Relaxed structures from a DFT study of the aqueous oxidation of the Si-Si bond of Si(SiH3)2(OH)-SiH3 (a cluster model of silicon) by H2O2 with F⁻; 3 further explicit waters, its parts already together, multistep oxidation

They can include metastable forms and fragments. Learned potentials proposed many of the starting structures.

The reactants' complex (1 F, 18 H, 6 O and 4 Si atoms, charge -1, singlet), relaxed in B3LYP-D4 in a continuum of water:
29
pbc="F F F"
O -0.08 -0.6 0.907
Si 1.281 0.329 0.623
Si 1.589 1.689 2.512
Si 3.185 -1.025 0.325
Si 1.055 1.704 -1.276
O -2.38 0.494 1.747
O -2.372 1.655 0.891
F -1.254 -1.687 -1.046
O -2.498 0.57 -1.563
O 0.553 -2.314 -2.858
O -3.433 -1.947 0.546
H -0.505 -1.075 0.121
H 2.805 2.522 2.319
H 0.423 2.59 2.716
H 1.768 0.869 3.741
H 3.061 -1.863 -0.9
H 3.388 -1.932 1.487
H 4.391 -0.166 0.179
H 0.737 0.909 -2.49
H 2.354 2.396 -1.501
H 0.003 2.737 -1.095
H -1.485 0.092 1.568
H -2.473 1.264 -0.026
H -2.032 -0.299 -1.439
H -3.407 0.333 -1.802
H -0.117 -2.079 -2.168
H 1.406 -2.093 -2.457
H -2.668 -1.975 -0.071
H -3.296 -1.098 1.009

The products' complex (1 F, 18 H, 6 O and 4 Si atoms, charge -1, singlet), relaxed in B3LYP-D4 in a continuum of water:
29
pbc="F F F"
O 0.449 -1.266 0.486
Si 1.432 0.056 0.457
Si 3.134 -0.177 -1.15
Si 2.206 0.369 2.659
Si -0.238 2.712 0.569
O -3.253 0.006 -0.841
O 0.546 1.382 -0.025
F -0.219 -2.157 -1.727
O -0.944 0.276 -2.438
O -2.79 -2.774 -1.423
O -1.959 -0.449 1.601
H 0.178 -1.677 -0.418
H 3.911 -1.425 -0.927
H 2.558 -0.214 -2.521
H 4.069 0.978 -1.066
H 3.198 -0.688 2.989
H 1.089 0.293 3.639
H 2.869 1.694 2.796
H -0.177 2.7 2.051
H -1.645 2.681 0.114
H 0.428 3.931 0.053
H -2.847 -0.103 0.049
H -0.397 0.814 -1.841
H -0.655 -0.657 -2.253
H -2.487 0.192 -1.431
H -3.125 -1.874 -1.227
H -1.821 -2.621 -1.547
H -1.124 -0.846 1.261
H -2.385 -1.154 2.111

An intermediate (1 F, 18 H, 6 O and 4 Si atoms, charge -1, singlet), relaxed in B3LYP-D4 in a continuum of water:
29
pbc="F F F"
O 0.635 0.167 1.195
Si 1.224 0.428 -0.369
Si 3.128 -0.942 -0.509
Si 1.956 2.658 -0.565
Si -0.111 -0.088 -2.224
O -1.809 -0.178 -1.278
O -2.33 1.129 -0.918
F -3.38 -0.645 2.325
O -0.04 -2.448 1.598
O -1.751 1.272 1.76
O -2.392 -1.854 0.545
H -0.214 0.615 1.445
H 3.861 -0.985 0.788
H 4.078 -0.445 -1.542
H 2.775 -2.346 -0.863
H 0.863 3.604 -0.201
H 3.119 2.973 0.314
H 2.362 2.956 -1.967
H 1.242 -0.099 -3.028
H -0.708 1.003 -3.054
H -0.418 -1.529 -2.501
H -2.159 -1.168 -0.201
H 0.303 -1.523 1.508
H 0.539 -2.992 1.041
H -2.098 1.222 0.04
H -1.873 2.086 2.27
H -2.411 0.604 2.102
H -2.881 -1.302 1.379
H -1.51 -2.173 0.907

An intermediate (1 F, 18 H, 6 O and 4 Si atoms, charge -1, singlet), relaxed in B3LYP-D4 in a continuum of water:
29
pbc="F F F"
O -0.179 -0.68 1.052
Si -0.11 -0.813 -0.657
Si -1.962 -2.446 -0.432
Si 1.305 -2.404 -1.664
Si -1.423 0.484 -2.144
O 1.154 0.564 -0.779
O 2.476 0.208 -0.255
F 1.704 3.335 2.208
O 0.252 2.792 0.414
O -1.821 1.494 1.616
O 1.929 0.647 2.382
H 0.549 -0.204 1.505
H -1.555 -3.719 0.255
H -2.598 -2.921 -1.707
H -3.121 -1.955 0.388
H 0.498 -3.284 -2.562
H 1.904 -3.315 -0.643
H 2.437 -1.886 -2.488
H -0.883 1.766 -2.685
H -2.741 0.813 -1.524
H -1.727 -0.38 -3.323
H 0.645 1.998 -0.057
H 2.393 0.386 0.715
H 1.049 3.116 1.387
H -0.573 2.435 0.838
H -1.382 0.622 1.475
H -2.638 1.452 1.094
H 1.931 1.622 2.508
H 2.487 0.273 3.08
